Relaxed crystal structures

V3N2 (Pmn21), relaxed in r2SCAN:
{"group": "Pmn2_1", "cell": {"a": 2.816, "b": 7.079, "c": 4.873}, "sites": [["V", "2a", 0, 0.0004, 0.3333], ["V", "2a", 0, 0.3161, 0.0247], ["V", "2a", 0, 0.6782, 0.0099], ["N", "2a", 0, 0.5039, 0.351], ["N", "2a", 0, 0.1533, 0.6745]]}
